Relaxed surfaces of SnLi3ZnSiCuHgS8 (P1)

Miller indices refer to the conventional cell with roughly a = 7.9 Å, b = 6.7 Å, c = 6.3 Å, alpha = 90.0°, beta = 90.0°, gamma = 90.0°. A slab's termination, or an adsorbate's site, needn't be the most stable one. Unless it was free, the lattice is the bulk crystal's, which may come from another functional.

A (010) slab (2 Cu, 2 Hg, 6 Li, 16 S, 2 Si, 2 Sn and 2 Zn atoms), relaxed in r2SCAN with the first 16 atoms held:
32
Lattice="6.3177 0 0 0.0199 7.9483 0 0 0 25.3757" pbc="T T F"
S 3.929 3.748 10.227
Li 0.047 3.968 10.336
Sn 6.271 0.087 10.504
S 3.862 0.151 10.58
Hg 3.194 5.815 11.519
S 0.615 5.979 11.544
S 0.81 2.047 11.625
Cu 3.086 2.045 11.589
Zn 6.299 2.088 13.807
S 3.926 2.223 13.75
Li 6.329 5.951 13.862
S 3.892 5.753 14.007
S 0.667 0.114 14.833
S 1.021 3.947 14.76
Si 3.161 3.925 14.819
Li 3.112 0.081 14.862
S 3.955 2.198 7.165
S 3.861 5.736 7.293
Li 6.201 5.923 7.373
Zn 6.13 2.145 7.723
S 1.066 3.978 8.097
S 0.724 0.11 8.2
Si 3.257 3.958 8.175
Li 3.223 7.943 8.224
S 3.882 3.808 16.841
Li 0.043 3.994 17.045
S 3.825 0.222 17.181
Sn 6.264 0.201 17.175
Cu 2.689 2.067 17.586
Hg 2.816 5.949 17.589
S 0.472 6.067 18.289
S 0.656 2.103 18.386

A (1-10) slab (3 Cu, 3 Hg, 9 Li, 24 S, 3 Si, 3 Sn and 3 Zn atoms), relaxed in r2SCAN with the first 16 atoms held:
48
Lattice="6.3177 0 0 0.0686 10.3139 0 0 0 28.5807" pbc="T T F"
Li 3.181 6.849 12.235
S 0.736 6.893 12.234
Zn 6.367 9.066 12.712
S 3.995 9.205 12.754
Hg 3.194 3.079 13.345
S 0.615 3.189 13.468
Sn 6.291 5.434 13.988
S 3.882 5.434 14.087
S 1.09 9.882 14.634
Si 3.23 9.827 14.666
S 3.892 1.437 15.214
Li 0.012 1.681 15.23
S 0.83 6.22 16.105
Cu 3.106 6.241 16.076
S 3.949 8.422 16.122
Li 0.067 8.521 16.347
S 0.596 0.808 7.038
Li 2.943 1.019 7.476
S 3.961 3.209 7.643
Zn 6.136 2.653 8.069
S 0.562 7.364 8.109
Sn 6.321 9.592 8.8
Hg 2.9 7.291 8.858
S 3.894 9.62 8.885
S 1.065 3.85 9.54
Si 3.215 3.67 9.582
Li 0.072 6.002 10.094
S 3.991 5.57 10.219
S 0.798 0.071 10.916
Cu 3.079 0.057 10.943
S 3.922 2.257 10.99
Li 0.057 2.404 11.318
S 0.695 2.645 17.309
Li 3.127 2.664 17.351
Zn 6.331 4.802 17.83
S 3.969 4.982 17.809
S 0.652 9.269 18.517
Hg 3.219 9.108 18.631
S 3.86 1.192 19.092
Sn 6.284 1.204 19.139
S 1.084 5.595 19.739
Si 3.26 5.543 19.79
Li 6.298 7.668 20.126
S 3.925 7.473 20.37
Cu 2.817 2.398 20.652
Li 6.319 4.019 21.243
S 0.792 1.784 21.271
S 3.92 4.233 21.278

A (110) slab (3 Cu, 3 Hg, 9 Li, 24 S, 3 Si, 3 Sn and 3 Zn atoms), relaxed in r2SCAN with the first 20 atoms held:
48
Lattice="6.3177 0 0 -0.0288 10.3619 0 0 0 28.697" pbc="T T F"
S 3.88 7.682 11.416
Li -0.002 7.921 11.359
S 0.667 3.58 12.211
Li 3.112 3.573 12.253
Li 6.309 1.335 12.81
S 3.872 1.275 13.047
Cu 3.037 7.239 13.551
S 0.761 7.264 13.578
Sn 6.223 5.039 13.964
S 3.813 5.136 13.982
S 1.001 0.364 14.779
Si 3.142 0.385 14.839
S 3.878 8.755 15.102
Zn 6.25 8.687 15.231
S 0.546 4.118 16.077
Hg 3.125 3.977 16.163
Li 6.296 1.8 16.43
S 3.86 1.561 16.486
S 0.619 7.821 17.281
Li 3.063 7.814 17.324
S 0.664 9.676 7.064
Li 2.969 9.385 7.516
S 3.888 7.212 7.926
Li 6.255 7.577 7.896
S 0.818 2.998 8.456
Sn 0.025 0.738 8.795
S 3.895 0.889 8.834
Cu 2.928 2.869 9.103
Si 3.181 6.491 9.721
S 1.029 6.463 9.753
Zn 0.003 4.402 10.075
S 3.962 4.516 10.17
Hg 3.092 10.044 10.933
S 0.552 10.249 11.019
Li 6.28 5.569 17.848
S 3.811 5.508 18.216
Cu 3.022 1.167 18.563
S 0.752 1.092 18.655
Sn 6.151 9.23 19.06
S 3.738 9.418 19.076
Zn 5.982 2.726 19.732
S 0.906 4.612 19.971
Si 3.086 4.574 19.969
S 3.791 2.58 20.241
Hg 2.882 7.834 20.773
S 0.467 8.469 21.247
Li 6.004 6.208 21.287
S 3.677 5.686 21.703

A (230) slab (6 Cu, 6 Hg, 18 Li, 48 S, 6 Si, 6 Sn and 6 Zn atoms), relaxed in r2SCAN with the first 37 atoms held:
96
Lattice="6.3177 0 0 -0.0377 27.3193 0 0 0 27.8532" pbc="T T F"
Li -0.017 17.569 11.159
S 3.863 17.466 11.381
S 0.667 2.749 12.91
S 3.88 6.927 12.89
Li -0.002 7.172 12.879
S 3.897 14.252 12.865
S 0.992 16.25 12.914
Li 3.112 2.734 12.95
Hg 3.145 9.361 13.02
S 0.566 9.516 12.963
Zn 6.27 14.162 12.979
Si 3.133 16.259 12.976
Sn 6.214 20.994 12.98
S 3.804 21.087 13.016
Cu 3.028 23.233 12.983
S 0.752 23.252 13.013
Li 6.309 0.431 13.082
S 3.872 0.329 13.304
S 0.639 12.931 14.833
S 3.851 17.108 14.813
Li 6.287 17.354 14.802
S 3.869 24.434 14.788
S 0.963 26.432 14.837
S 3.813 3.949 14.939
Sn 6.223 3.857 14.903
S 0.761 6.115 14.937
Cu 3.037 6.096 14.906
Li 3.083 12.916 14.874
Hg 3.116 19.543 14.944
S 0.537 19.698 14.886
Zn 6.241 24.344 14.903
Si 3.104 26.441 14.899
Li 6.281 10.613 15.005
S 3.843 10.511 15.227
Li 6.296 0.216 16.725
S 3.878 7.297 16.711
S 3.823 27.29 16.736
S 0.651 26.9 7.022
S 3.877 24.301 7.488
Li 6.22 24.707 7.453
Li 2.941 26.505 7.466
Sn 0.019 0.652 8.993
S 0.636 9.732 8.986
S 1.032 23.238 9.018
S 3.889 0.776 9.076
S 0.811 2.933 9.088
S 3.918 21.201 9.136
Si 3.217 23.228 9.123
S 3.879 7.13 9.364
Li 6.242 7.498 9.413
Li 2.927 9.314 9.42
Zn 6.103 21.463 9.567
Cu 2.918 2.67 9.701
Li -0.006 24.415 10.925
Hg 3.102 26.537 10.948
Zn 0.004 3.968 10.969
S 1.026 6.057 11.025
Si 3.178 6.088 10.998
Sn 6.281 10.785 10.96
S 0.7 19.904 10.977
S 3.858 24.114 11.005
S 0.552 26.731 11.016
S 3.96 4.066 11.074
S 3.833 10.88 11.065
S 0.718 13.082 11.079
Li 3.166 19.774 11.052
Cu 2.837 12.778 11.592
Zn 6.062 7.541 16.298
Hg 2.807 2.196 16.372
Si 3.157 9.29 16.818
Sn 6.181 14.003 16.839
Cu 3.019 16.351 16.79
S 0.582 23.169 16.83
Li 3.041 23.161 16.77
S 0.459 2.676 16.928
S 0.979 9.337 16.894
S 3.769 14.185 16.878
S 0.747 16.269 16.851
Li 6.263 20.859 16.904
S 3.788 20.692 17.187
Zn 5.976 17.679 18.213
Cu 2.605 26.155 18.243
Hg 2.901 12.328 18.273
Li 6.104 10.638 18.513
S 3.773 10.068 18.718
S 3.782 17.451 18.677
S 0.893 19.495 18.778
Si 3.074 19.464 18.764
S 3.731 24.348 18.82
Sn 6.177 24.396 18.81
S 0.507 12.889 18.868
S 0.572 26.643 18.893
Hg 2.775 22.519 20.203
Li 5.982 20.892 20.323
S 3.681 20.25 20.649
S 0.419 23.1 20.776
